Relaxed point defects in AlN (P63mc)

Each is one defect in a periodic cell, named by the atoms that it adds and removes. Nearby atoms may have rearranged, and its site needn't be the most stable one. Unless it was free, the lattice is the bulk crystal's, which may come from another functional.

One interstitial N atom (Al54N55, charge +3), loosely relaxed in r2SCAN:
109
Lattice="9.2842 0 0 4.6421 8.0403 0 0 0 15.0829" pbc="T T T"
Al 6.192 7.161 1.688
N 3.142 0.031 1.846
N 6.186 5.343 1.843
N 6.188 0.006 1.896
N 9.236 0.027 1.851
N 4.645 2.693 1.884
N 7.726 2.691 1.885
N 10.829 2.68 1.891
N 9.279 5.365 1.89
N 12.379 5.366 1.888
Al 3.105 1.822 2.47
Al 6.186 1.795 2.491
Al 9.271 1.823 2.465
Al 4.638 4.476 2.47
Al 7.737 4.476 2.463
Al 10.831 4.475 2.479
Al 9.301 7.141 2.481
Al 12.36 7.14 2.483
N 6.182 7.763 3.801
N 3.121 1.824 4.39
N 6.188 1.788 4.396
N 9.252 1.828 4.387
N 4.651 4.464 4.386
N 7.728 4.46 4.382
N 10.832 4.481 4.399
N 9.276 7.16 4.396
N 12.387 7.16 4.398
N 6.186 6.852 4.523
Al 4.657 0.911 5.043
Al 7.719 0.911 5.044
Al 3.105 3.607 5.032
Al 6.189 3.556 5.037
Al 9.283 3.611 5.036
Al 10.833 6.27 5.034
Al 1.547 1.309 5.147
Al 4.385 6.096 5.162
Al 7.998 6.095 5.156
N 1.545 0.913 6.92
N 4.64 0.907 6.919
N 7.739 0.909 6.919
N 3.091 3.592 6.918
N 6.191 3.59 6.915
N 9.29 3.592 6.919
N 10.832 6.267 6.921
N 4.639 6.264 6.957
N 7.738 6.263 6.951
Al 3.109 0.026 7.57
Al 6.192 0.022 7.563
Al 9.271 0.026 7.574
Al 4.649 2.694 7.56
Al 7.734 2.694 7.562
Al 10.835 2.722 7.606
Al 6.19 5.353 7.587
Al 9.311 5.366 7.605
Al 12.356 5.365 7.606
N 3.096 0.016 9.439
N 6.192 0.015 9.434
N 9.291 0.017 9.441
N 4.645 2.695 9.431
N 7.742 2.696 9.433
N 6.194 5.376 9.45
N 10.835 2.691 9.458
N 9.285 5.379 9.459
N 12.385 5.378 9.46
Al 1.55 0.898 10.072
Al 4.647 0.91 10.053
Al 7.735 0.909 10.053
Al 3.104 3.583 10.062
Al 6.191 3.581 10.055
Al 9.28 3.585 10.063
Al 4.651 6.273 10.071
Al 7.731 6.273 10.071
Al 10.834 6.276 10.064
N 4.643 0.904 11.946
N 7.737 0.906 11.947
N 3.092 3.587 11.944
N 6.191 3.581 11.947
N 9.288 3.586 11.945
N 10.833 6.26 11.947
N 1.549 0.895 11.979
N 4.65 6.269 11.976
N 7.731 6.27 11.977
Al 3.101 1.807 12.549
Al 9.278 1.806 12.549
Al 4.638 4.466 12.55
Al 9.295 7.157 12.549
Al 12.367 7.158 12.548
Al 6.188 1.795 12.563
Al 7.74 4.466 12.551
Al 10.831 4.475 12.563
Al 6.189 7.154 12.581
N 4.625 4.465 14.448
N 7.755 4.462 14.449
N 3.098 1.816 14.452
N 6.188 1.792 14.471
N 9.28 1.817 14.453
N 10.83 4.474 14.467
N 9.304 7.148 14.451
N 12.361 7.149 14.452
N 6.188 7.156 14.642
Al 3.181 0.058 14.997
Al 9.195 0.06 14.997
Al 6.189 5.255 15.017
Al 6.189 0.009 15.079
Al 4.645 2.69 15.07
Al 7.728 2.688 15.071
Al 10.83 2.697 15.071
Al 9.29 5.363 15.072
Al 12.369 5.362 15.07

One interstitial N atom (Al54N55, charge -1), loosely relaxed in r2SCAN:
109
Lattice="9.2842 0 0 4.6421 8.0403 0 0 0 15.0829" pbc="T T T"
Al 7.729 2.662 0.022
Al 3.092 5.34 0.017
Al 6.18 5.345 0.022
Al 9.281 5.346 0.025
Al 4.631 8.022 0.014
Al 10.823 8.03 0.018
N 4.715 2.71 1.759
N 10.788 2.664 1.845
N 7.713 7.991 1.845
N 7.734 2.663 1.906
N 3.092 5.334 1.906
N 6.182 5.349 1.907
N 9.288 5.35 1.908
N 10.818 8.034 1.906
N 13.909 8.019 1.9
Al 3.125 1.792 2.224
Al 6.164 1.788 2.544
Al 9.275 1.763 2.524
Al 4.639 4.426 2.545
Al 10.838 4.434 2.527
Al 7.737 4.457 2.52
Al 6.174 7.134 2.524
Al 12.365 7.128 2.526
Al 9.269 7.151 2.529
N 3.581 2.061 3.899
N 6.236 1.792 4.448
N 9.237 1.756 4.422
N 10.843 4.44 4.421
N 4.678 4.49 4.45
N 7.758 4.469 4.417
N 6.148 7.11 4.421
N 12.364 7.128 4.428
N 9.275 7.156 4.423
Al 4.616 0.939 5.048
Al 3.129 3.517 5.049
Al 6.212 3.578 5.049
Al 9.301 3.55 5.039
Al 10.817 6.235 5.042
Al 7.732 6.266 5.037
Al 7.71 0.874 5.059
N 2.857 1.645 5.141
Al 4.621 6.226 5.059
Al 1.348 0.77 5.183
N 9.298 3.561 6.939
N 10.835 6.247 6.949
N 7.74 6.261 6.938
N 4.695 0.89 7.004
N 7.738 0.874 6.965
N 3.125 3.609 7.006
N 6.212 3.578 6.956
N 4.634 6.253 6.964
N 1.467 0.838 7.087
Al 3.104 0.023 7.546
Al 1.577 2.666 7.545
Al 4.661 2.684 7.574
Al 7.753 2.67 7.56
Al 3.097 5.361 7.584
Al 6.196 5.368 7.559
Al 9.288 5.355 7.55
Al 10.84 8.03 7.584
Al 13.885 8.009 7.639
N 9.29 5.357 9.446
N 1.556 2.681 9.455
N 4.658 2.682 9.47
N 7.748 2.673 9.455
N 3.098 5.365 9.473
N 6.195 5.363 9.453
N 7.748 8.039 9.455
N 10.844 8.03 9.474
N 13.911 8.024 9.505
Al 1.548 0.887 10.042
Al 3.099 3.568 10.05
Al 4.647 0.889 10.051
Al 7.734 0.887 10.076
Al 6.201 3.573 10.055
Al 9.294 3.567 10.052
Al 4.642 6.242 10.074
Al 10.834 6.247 10.065
Al 7.743 6.255 10.051
N 1.55 0.887 11.954
N 4.643 0.887 11.956
N 7.737 0.884 11.962
N 3.097 3.565 11.955
N 6.196 3.569 11.953
N 9.286 3.566 11.956
N 4.642 6.245 11.96
N 7.739 6.247 11.955
N 10.832 6.245 11.96
Al 3.092 1.776 12.569
Al 6.194 1.775 12.564
Al 9.28 1.774 12.568
Al 4.642 4.463 12.563
Al 7.738 4.459 12.58
Al 10.832 4.459 12.571
Al 6.184 7.136 12.567
Al 9.286 7.138 12.572
Al 12.377 7.135 12.581
N 6.204 1.764 14.441
N 4.64 4.475 14.44
N 3.091 1.773 14.477
N 9.271 1.766 14.458
N 7.734 4.455 14.478
N 10.827 4.459 14.463
N 6.174 7.13 14.457
N 9.285 7.13 14.463
N 12.37 7.131 14.478
Al 4.675 2.688 15.021
Al 10.798 2.674 15.063
Al 7.725 7.997 15.063

One interstitial N atom (Al54N55, charge -3), loosely relaxed in r2SCAN:
109
Lattice="9.2842 0 0 4.6421 8.0403 0 0 0 15.0829" pbc="T T T"
Al 4.637 2.675 0.014
Al 9.278 5.354 0.014
N 3.108 0.01 1.844
N 6.161 0.009 1.845
N 1.565 2.682 1.843
N 7.706 2.683 1.845
N 3.091 5.327 1.846
N 6.18 5.327 1.846
N 4.636 2.673 1.894
N 9.277 5.353 1.896
N 13.918 8.031 1.851
Al 3.083 1.778 2.536
Al 6.193 1.777 2.536
Al 9.28 1.812 2.457
Al 4.637 4.471 2.536
Al 7.726 4.457 2.533
Al 10.834 4.455 2.531
Al 6.212 7.127 2.459
Al 12.346 7.126 2.461
Al 9.278 7.151 2.531
N 9.283 1.984 4.234
N 6.36 7.046 4.237
N 12.213 7.05 4.243
N 3.077 1.774 4.423
N 6.207 1.773 4.423
N 4.64 4.487 4.423
N 7.731 4.462 4.422
N 10.835 4.462 4.419
N 9.283 7.15 4.419
Al 4.644 0.895 5.042
Al 3.097 3.573 5.041
Al 6.19 3.573 5.042
Al 9.286 3.592 5.016
Al 7.756 6.244 5.017
Al 10.816 6.244 5.017
Al 1.427 0.823 5.063
Al 7.862 0.824 5.066
Al 4.645 6.396 5.066
N 0.002 0.001 5.665
N 4.647 0.892 6.942
N 3.095 3.579 6.941
N 6.202 3.58 6.941
N 9.289 3.582 6.947
N 7.747 6.253 6.947
N 10.83 6.253 6.946
N 1.7 0.981 7.132
N 7.589 0.984 7.141
N 4.646 6.08 7.142
Al 0.005 0.003 7.41
Al 4.651 2.686 7.54
Al 9.291 5.365 7.546
Al 3.13 0.01 7.582
Al 6.166 0.009 7.583
Al 1.573 2.706 7.581
Al 7.726 2.707 7.583
Al 3.089 5.337 7.583
Al 6.207 5.338 7.584
N 0.008 0.006 9.422
N 4.649 2.685 9.455
N 7.748 2.72 9.488
N 10.834 2.719 9.487
N 6.229 5.352 9.489
N 9.291 5.365 9.45
N 12.352 5.353 9.489
N 7.771 8.024 9.488
N 10.811 8.023 9.489
Al 1.546 0.893 9.973
Al 7.747 0.893 9.97
Al 4.646 6.264 9.969
Al 4.647 0.893 10.06
Al 3.097 3.579 10.059
Al 6.197 3.579 10.06
Al 9.289 3.588 10.061
Al 7.752 6.251 10.061
Al 10.825 6.251 10.062
N 1.553 0.896 11.922
N 7.737 0.896 11.921
N 4.645 6.252 11.921
N 4.645 0.897 11.96
N 3.099 3.574 11.959
N 6.19 3.574 11.959
N 9.287 3.58 11.96
N 7.745 6.252 11.96
N 10.828 6.251 11.961
Al 9.284 1.779 12.539
Al 6.184 7.149 12.539
Al 12.385 7.149 12.538
Al 3.091 1.783 12.556
Al 6.195 1.783 12.555
Al 4.642 4.472 12.556
Al 7.738 4.466 12.567
Al 10.832 4.466 12.568
Al 9.284 7.146 12.567
N 3.096 1.785 14.441
N 6.183 1.784 14.442
N 9.281 1.784 14.44
N 4.638 4.46 14.442
N 6.188 7.142 14.44
N 12.374 7.142 14.439
N 7.737 4.465 14.451
N 10.824 4.465 14.451
N 9.281 7.138 14.451
Al 3.095 0 15.073
Al 6.178 0 15.074
Al 1.551 2.676 15.072
Al 7.723 2.676 15.073
Al 3.091 5.347 15.074
Al 6.182 5.346 15.075
Al 13.92 8.034 15.072

One interstitial N atom (Al54N55, charge +2, atomic moments summing to 0.7 μB), loosely relaxed in r2SCAN:
109
Lattice="9.2842 0 0 4.6421 8.0403 0 0 0 15.0829" pbc="T T T"
N 3.162 0.04 1.812
N 9.208 0.044 1.809
N 6.187 5.343 1.84
Al 6.183 7.174 1.81
N 6.186 0.009 1.891
N 4.642 2.698 1.892
N 7.733 2.699 1.891
N 10.829 2.682 1.888
N 9.282 5.37 1.884
N 12.376 5.37 1.885
Al 3.101 1.816 2.485
Al 6.189 1.799 2.491
Al 9.276 1.816 2.484
Al 4.636 4.482 2.482
Al 7.741 4.484 2.481
Al 10.831 4.475 2.488
Al 9.299 7.147 2.483
Al 12.362 7.149 2.482
N 6.187 7.637 3.663
N 3.115 1.812 4.401
N 6.191 1.795 4.395
N 9.267 1.81 4.402
N 4.648 4.471 4.395
N 7.734 4.471 4.394
N 10.833 4.481 4.399
N 9.274 7.155 4.399
N 12.395 7.155 4.399
N 6.194 7.072 4.742
Al 4.656 0.911 5.037
Al 7.727 0.91 5.038
Al 3.097 3.59 5.032
Al 6.192 3.57 5.037
Al 9.29 3.59 5.032
Al 10.836 6.266 5.03
Al 1.551 1.138 5.105
Al 4.452 6.131 5.147
Al 7.938 6.131 5.147
N 1.549 0.923 6.937
N 4.643 0.904 6.919
N 7.739 0.905 6.92
N 3.095 3.591 6.923
N 6.191 3.586 6.921
N 9.288 3.591 6.921
N 10.833 6.264 6.92
N 4.634 6.257 6.966
N 7.752 6.256 6.965
Al 3.108 0.023 7.57
Al 6.193 0.016 7.556
Al 9.278 0.025 7.57
Al 4.646 2.692 7.556
Al 7.739 2.693 7.557
Al 10.835 2.717 7.586
Al 6.194 5.356 7.583
Al 9.311 5.362 7.598
Al 12.36 5.364 7.596
N 3.095 0.012 9.441
N 6.192 0.011 9.431
N 9.289 0.012 9.44
N 4.644 2.693 9.432
N 7.739 2.692 9.433
N 10.834 2.691 9.449
N 6.191 5.372 9.449
N 9.286 5.372 9.457
N 12.382 5.372 9.456
Al 4.646 0.906 10.049
Al 7.735 0.905 10.05
Al 1.548 0.9 10.062
Al 3.099 3.581 10.057
Al 6.19 3.579 10.055
Al 9.282 3.581 10.057
Al 4.647 6.268 10.066
Al 7.734 6.268 10.066
Al 10.832 6.269 10.058
N 4.643 0.905 11.943
N 7.736 0.904 11.943
N 3.092 3.585 11.943
N 6.189 3.584 11.948
N 9.286 3.586 11.942
N 10.831 6.261 11.941
N 1.546 0.896 11.967
N 4.651 6.271 11.97
N 7.727 6.27 11.969
Al 3.097 1.803 12.548
Al 9.277 1.805 12.55
Al 9.291 7.155 12.546
Al 12.367 7.155 12.547
Al 6.188 1.796 12.561
Al 4.635 4.47 12.552
Al 7.74 4.469 12.553
Al 10.83 4.476 12.56
Al 6.188 7.158 12.589
N 3.098 1.817 14.445
N 9.277 1.819 14.446
N 4.628 4.467 14.448
N 7.747 4.468 14.449
N 9.303 7.15 14.442
N 12.355 7.15 14.441
N 6.187 1.799 14.467
N 10.83 4.476 14.463
N 6.187 7.163 14.611
Al 3.173 0.054 14.999
Al 9.197 0.056 14.999
Al 6.186 5.281 15.026
Al 6.185 0.014 15.075
Al 4.642 2.692 15.079
Al 7.729 2.692 15.078
Al 10.829 2.695 15.071
Al 9.287 5.366 15.069
Al 12.37 5.366 15.07

One interstitial N atom (Al54N55, charge -2, atomic moments summing to 0.7 μB), relaxed in r2SCAN:
109
Lattice="9.2842 0 0 4.6421 8.0403 0 0 0 15.0829" pbc="T T T"
Al 1.544 2.666 0.001
Al 4.636 2.669 0.009
Al 7.73 2.666 0.002
Al 9.279 5.348 0.009
N 3.086 5.312 1.848
N 6.186 5.312 1.849
N 7.749 8.036 1.848
N 10.805 8.036 1.849
N 1.547 2.658 1.871
N 4.636 2.658 1.891
N 7.725 2.658 1.871
N 9.277 5.344 1.894
N 4.635 8.007 1.865
Al 3.085 1.763 2.53
Al 6.192 1.763 2.531
Al 9.281 1.764 2.499
Al 7.731 4.442 2.522
Al 10.829 4.442 2.521
Al 4.638 4.452 2.512
Al 6.219 7.11 2.451
Al 9.279 7.14 2.521
Al 12.341 7.11 2.452
N 6.357 7.03 4.246
N 12.214 7.033 4.25
N 9.284 1.851 4.331
N 3.089 1.76 4.423
N 6.195 1.758 4.424
N 7.746 4.425 4.415
N 10.82 4.427 4.413
N 4.64 4.471 4.399
N 9.283 7.134 4.412
Al 4.644 0.877 5.046
Al 9.286 3.541 5.037
Al 3.099 3.564 5.035
Al 6.187 3.563 5.035
Al 7.767 6.215 5.013
Al 10.805 6.216 5.013
Al 4.645 6.361 4.973
Al 1.52 0.785 5.097
Al 7.769 0.786 5.1
N 4.643 8.026 5.662
N 4.646 0.903 6.944
N 3.107 3.611 6.936
N 6.186 3.612 6.935
N 7.749 6.27 6.937
N 10.827 6.269 6.937
N 9.288 3.588 6.952
N 4.647 6.194 7.029
N 1.702 1.003 7.1
N 7.586 1.006 7.109
Al 9.289 0.102 7.457
Al 4.649 2.699 7.542
Al 9.291 5.376 7.549
Al 3.132 0.022 7.59
Al 6.163 0.021 7.592
Al 1.584 2.735 7.585
Al 7.712 2.737 7.587
Al 6.195 5.385 7.552
Al 12.386 5.384 7.551
N 9.292 0.038 9.423
N 4.65 2.697 9.449
N 9.291 5.378 9.448
N 3.124 0.001 9.486
N 6.175 0 9.487
N 7.741 2.734 9.483
N 10.84 2.733 9.482
N 6.208 5.38 9.457
N 12.374 5.38 9.457
Al 1.553 0.915 10.004
Al 7.741 0.914 10.002
Al 4.647 6.292 9.998
Al 4.647 0.908 10.066
Al 3.104 3.6 10.054
Al 6.19 3.6 10.055
Al 9.289 3.599 10.062
Al 7.746 6.263 10.057
Al 10.832 6.262 10.057
N 1.553 0.902 11.934
N 7.736 0.902 11.933
N 4.645 6.264 11.926
N 4.645 0.903 11.962
N 3.1 3.585 11.953
N 6.19 3.585 11.954
N 9.287 3.582 11.959
N 7.742 6.255 11.955
N 10.832 6.254 11.955
Al 6.188 7.153 12.55
Al 12.381 7.153 12.549
Al 3.092 1.794 12.559
Al 6.192 1.794 12.56
Al 9.284 1.786 12.552
Al 4.642 4.477 12.557
Al 7.739 4.468 12.568
Al 10.831 4.467 12.568
Al 9.285 7.148 12.564
N 3.092 1.782 14.448
N 6.186 1.782 14.449
N 4.639 4.457 14.444
N 6.189 7.136 14.448
N 9.281 7.133 14.45
N 12.373 7.136 14.447
N 9.281 1.774 14.451
N 7.739 4.455 14.456
N 10.823 4.455 14.456
Al 3.089 5.338 15.072
Al 6.185 5.338 15.072
Al 4.636 8.024 15.078
Al 7.739 8.035 15.072
Al 10.819 8.035 15.073

One interstitial Al atom (Al55N54, charge +3), relaxed in r2SCAN:
109
Lattice="9.2842 0 0 4.6421 8.0403 0 0 0 15.0829" pbc="T T T"
N 3.132 0.018 1.861
N 6.156 0.019 1.86
N 1.585 2.698 1.861
N 4.642 2.676 1.886
N 7.701 2.699 1.86
N 3.098 5.316 1.86
N 6.191 5.313 1.86
N 9.285 5.357 1.886
N 4.644 8.037 1.952
Al 9.286 1.953 2.288
Al 6.336 7.06 2.286
Al 12.239 7.063 2.298
Al 3.115 1.795 2.485
Al 6.175 1.796 2.483
Al 4.645 4.445 2.484
Al 7.742 4.467 2.482
Al 10.834 4.468 2.481
Al 9.289 7.144 2.481
Al 4.648 8.038 3.762
N 9.289 1.71 4.364
N 3.126 1.802 4.393
N 6.169 1.805 4.391
N 4.649 4.435 4.391
N 7.738 4.465 4.384
N 10.841 4.465 4.384
N 6.129 7.185 4.365
N 9.29 7.153 4.384
N 12.45 7.185 4.361
Al 4.65 0.895 5.039
Al 3.101 3.577 5.038
Al 6.199 3.577 5.04
Al 9.293 3.601 5.033
Al 7.767 6.245 5.034
Al 10.82 6.246 5.031
Al 1.709 0.985 5.175
Al 7.589 0.99 5.175
Al 4.654 6.074 5.175
N 4.654 0.896 6.919
N 3.103 3.582 6.919
N 6.205 3.582 6.92
N 9.296 3.566 6.905
N 7.737 6.267 6.906
N 10.856 6.267 6.903
N 1.566 0.904 6.979
N 7.742 0.905 6.978
N 4.655 6.251 6.978
Al 0.014 0.008 7.603
Al 3.127 0.001 7.596
Al 6.187 0.001 7.594
Al 1.564 2.708 7.596
Al 4.656 2.689 7.564
Al 7.749 2.708 7.597
Al 3.094 5.358 7.594
Al 6.219 5.357 7.597
Al 9.3 5.37 7.55
N 4.657 2.69 9.435
N 9.3 5.37 9.426
N 0.016 0.01 9.462
N 3.113 0.007 9.455
N 6.203 0.008 9.453
N 1.562 2.693 9.455
N 7.754 2.693 9.456
N 3.107 5.37 9.453
N 6.209 5.37 9.457
Al 1.562 0.902 10.072
Al 4.656 0.905 10.063
Al 7.749 0.901 10.071
Al 3.111 3.58 10.062
Al 6.199 3.579 10.063
Al 9.298 3.584 10.065
Al 4.655 6.261 10.071
Al 7.753 6.261 10.066
Al 10.844 6.261 10.064
N 3.105 3.578 11.95
N 1.557 0.898 11.971
N 4.652 0.899 11.95
N 7.747 0.899 11.97
N 6.2 3.579 11.951
N 9.295 3.577 11.957
N 4.652 6.259 11.97
N 7.746 6.26 11.958
N 10.842 6.259 11.955
Al 3.108 1.793 12.556
Al 6.191 1.793 12.555
Al 9.291 1.793 12.565
Al 4.649 4.462 12.554
Al 7.745 4.47 12.553
Al 10.84 4.47 12.552
Al 6.199 7.148 12.565
Al 12.383 7.148 12.563
Al 9.292 7.151 12.552
N 3.106 1.791 14.458
N 6.186 1.791 14.458
N 9.289 1.788 14.511
N 4.646 4.458 14.457
N 7.746 4.47 14.454
N 10.833 4.469 14.453
N 6.195 7.146 14.512
N 9.289 7.143 14.454
N 12.383 7.147 14.507
Al 3.123 0.013 15.037
Al 6.168 0.013 15.036
Al 1.576 2.693 15.037
Al 7.713 2.693 15.035
Al 3.098 5.33 15.036
Al 6.192 5.326 15.035
Al 4.644 8.038 15.029
Al 4.644 2.678 15.068
Al 9.288 5.359 15.058

One interstitial Al atom (Al55N54, charge +2, atomic moments summing to 0.2 μB), loosely relaxed in r2SCAN:
109
Lattice="9.2842 0 0 4.6421 8.0403 0 0 0 15.0829" pbc="T T T"
N 3.133 0.023 1.851
N 6.153 0.022 1.851
N 1.589 2.698 1.852
N 4.644 2.678 1.893
N 7.699 2.7 1.853
N 3.099 5.314 1.851
N 6.19 5.312 1.852
N 9.288 5.36 1.881
N 4.643 8.037 1.978
Al 9.288 1.968 2.337
Al 6.351 7.055 2.337
Al 12.23 7.058 2.33
Al 3.111 1.793 2.497
Al 6.18 1.793 2.496
Al 4.645 4.452 2.496
Al 7.745 4.469 2.49
Al 10.833 4.466 2.49
Al 9.286 7.145 2.49
Al 4.644 8.038 3.815
N 9.294 1.765 4.315
N 6.178 7.163 4.315
N 12.401 7.159 4.31
N 3.114 1.796 4.406
N 6.182 1.796 4.404
N 4.648 4.454 4.404
N 7.732 4.462 4.39
N 10.847 4.464 4.388
N 9.292 7.158 4.388
Al 4.65 0.896 5.043
Al 3.102 3.577 5.043
Al 6.199 3.578 5.046
Al 9.291 3.601 5.015
Al 7.765 6.244 5.014
Al 10.822 6.247 5.015
Al 1.668 0.963 5.188
Al 7.634 0.975 5.191
Al 4.662 6.121 5.193
N 4.654 0.896 6.926
N 3.104 3.581 6.926
N 6.204 3.581 6.928
N 9.297 3.567 6.901
N 7.738 6.267 6.901
N 10.855 6.266 6.901
N 1.591 0.918 7.002
N 7.716 0.919 7.004
N 4.654 6.222 7.006
Al 0.013 0.007 7.536
Al 9.299 5.369 7.541
Al 3.132 0 7.594
Al 6.18 0.001 7.593
Al 1.566 2.711 7.594
Al 4.655 2.687 7.564
Al 7.745 2.711 7.592
Al 3.091 5.352 7.593
Al 6.221 5.351 7.592
N 0.014 0.008 9.43
N 4.656 2.688 9.441
N 9.298 5.368 9.425
N 3.113 0.002 9.458
N 6.199 0.002 9.457
N 1.559 2.695 9.458
N 7.753 2.695 9.457
N 3.102 5.367 9.457
N 6.21 5.367 9.457
Al 1.555 0.897 10.054
Al 4.654 0.902 10.061
Al 7.753 0.897 10.053
Al 3.109 3.579 10.061
Al 6.199 3.579 10.061
Al 9.296 3.584 10.063
Al 4.654 6.265 10.053
Al 7.752 6.258 10.063
Al 10.84 6.258 10.063
N 4.651 0.898 11.949
N 3.104 3.578 11.949
N 6.199 3.578 11.949
N 1.554 0.896 11.959
N 7.748 0.897 11.958
N 9.293 3.576 11.956
N 4.651 6.26 11.958
N 7.744 6.259 11.956
N 10.842 6.259 11.956
Al 3.106 1.791 12.551
Al 6.193 1.792 12.551
Al 9.291 1.788 12.564
Al 4.649 4.465 12.551
Al 7.744 4.47 12.554
Al 10.839 4.469 12.553
Al 6.196 7.15 12.564
Al 9.291 7.15 12.553
Al 12.386 7.15 12.564
N 3.108 1.792 14.45
N 10.834 4.47 14.449
N 9.29 7.144 14.449
N 6.188 1.793 14.45
N 9.29 1.786 14.502
N 4.648 4.459 14.45
N 7.746 4.47 14.451
N 6.193 7.149 14.501
N 12.386 7.149 14.5
Al 3.121 0.015 15.04
Al 6.17 0.015 15.04
Al 1.576 2.691 15.04
Al 7.716 2.692 15.041
Al 3.101 5.332 15.04
Al 6.192 5.332 15.041
Al 0.004 -0.001 15.055
Al 4.646 2.68 15.073
Al 9.289 5.361 15.061

N in place of one Al atom (Al53N55, charge +2), loosely relaxed in r2SCAN:
108
Lattice="9.2842 0 0 4.6421 8.0403 0 0 0 15.0829" pbc="T T T"
Al 4.632 2.678 0.001
Al 3.093 5.347 0
Al 9.275 5.357 0.005
Al 7.733 8.027 0.005
Al 10.818 8.028 0.005
N 4.631 2.668 1.901
N 6.18 5.35 1.901
N 9.274 5.36 1.895
N 12.368 5.351 1.901
N 7.736 8.024 1.895
N 10.816 8.027 1.895
N 9.274 0.296 1.981
N 7.985 2.519 1.979
N 10.562 2.517 1.982
Al 3.084 1.732 2.529
Al 6.188 1.733 2.53
N 9.279 1.774 2.515
Al 4.633 4.458 2.53
Al 7.771 4.48 2.53
Al 10.783 4.48 2.528
Al 9.279 7.139 2.517
Al 6.222 7.163 2.53
Al 12.336 7.168 2.53
N 9.279 1.781 4.058
N 3.093 1.79 4.392
N 6.183 1.791 4.393
N 4.637 4.46 4.409
N 7.724 4.46 4.392
N 10.836 4.46 4.391
N 6.181 7.133 4.392
N 9.28 7.141 4.404
N 12.381 7.133 4.392
Al 1.578 0.869 4.969
Al 4.641 0.89 5.039
Al 7.703 0.871 4.968
Al 3.1 3.575 5.042
Al 6.179 3.576 5.044
Al 9.282 3.61 4.971
Al 4.641 6.239 5.043
Al 7.737 6.25 5.041
Al 10.829 6.25 5.04
N 1.528 0.906 6.854
N 4.644 0.898 6.917
N 7.76 0.906 6.854
N 9.286 3.55 6.856
N 3.097 3.574 6.922
N 6.19 3.574 6.923
N 4.644 6.253 6.922
N 7.735 6.252 6.919
N 10.838 6.252 6.918
Al 0.004 0.001 7.534
Al 3.095 0.005 7.539
Al 6.198 0.005 7.537
Al 1.552 2.682 7.534
Al 7.74 2.683 7.534
Al 9.289 5.359 7.538
Al 4.646 2.685 7.558
Al 3.102 5.361 7.557
Al 6.191 5.361 7.558
N 0.004 0.007 9.422
N 3.096 0.005 9.427
N 6.197 0.005 9.425
N 1.548 2.681 9.422
N 4.647 2.684 9.441
N 7.745 2.681 9.422
N 3.1 5.363 9.44
N 6.194 5.363 9.441
N 9.29 5.359 9.426
Al 1.55 0.894 10.042
Al 4.645 0.897 10.047
Al 7.738 0.894 10.042
Al 3.095 3.573 10.047
Al 6.194 3.573 10.048
Al 9.286 3.575 10.042
Al 4.644 6.256 10.047
Al 7.737 6.253 10.047
Al 10.837 6.253 10.047
N 1.554 0.89 11.948
N 7.73 0.89 11.948
N 9.285 3.578 11.949
N 4.642 0.895 11.965
N 3.091 3.57 11.958
N 6.193 3.57 11.958
N 4.642 6.255 11.957
N 7.736 6.252 11.965
N 10.834 6.252 11.965
Al 9.281 1.782 12.517
Al 3.091 1.786 12.571
Al 6.189 1.787 12.571
Al 4.64 4.462 12.561
Al 7.734 4.46 12.568
Al 10.831 4.46 12.569
Al 6.183 7.145 12.568
Al 9.282 7.144 12.567
Al 12.382 7.145 12.568
N 9.277 1.78 14.41
N 3.07 1.786 14.512
N 6.201 1.788 14.512
N 7.732 4.442 14.508
N 10.823 4.441 14.51
N 4.635 4.459 14.473
N 9.278 7.14 14.476
N 6.167 7.152 14.508
N 12.389 7.151 14.51
Al 9.276 0.052 15.056
Al 7.78 2.643 15.057
Al 10.771 2.642 15.058
Al 6.174 5.348 15.081
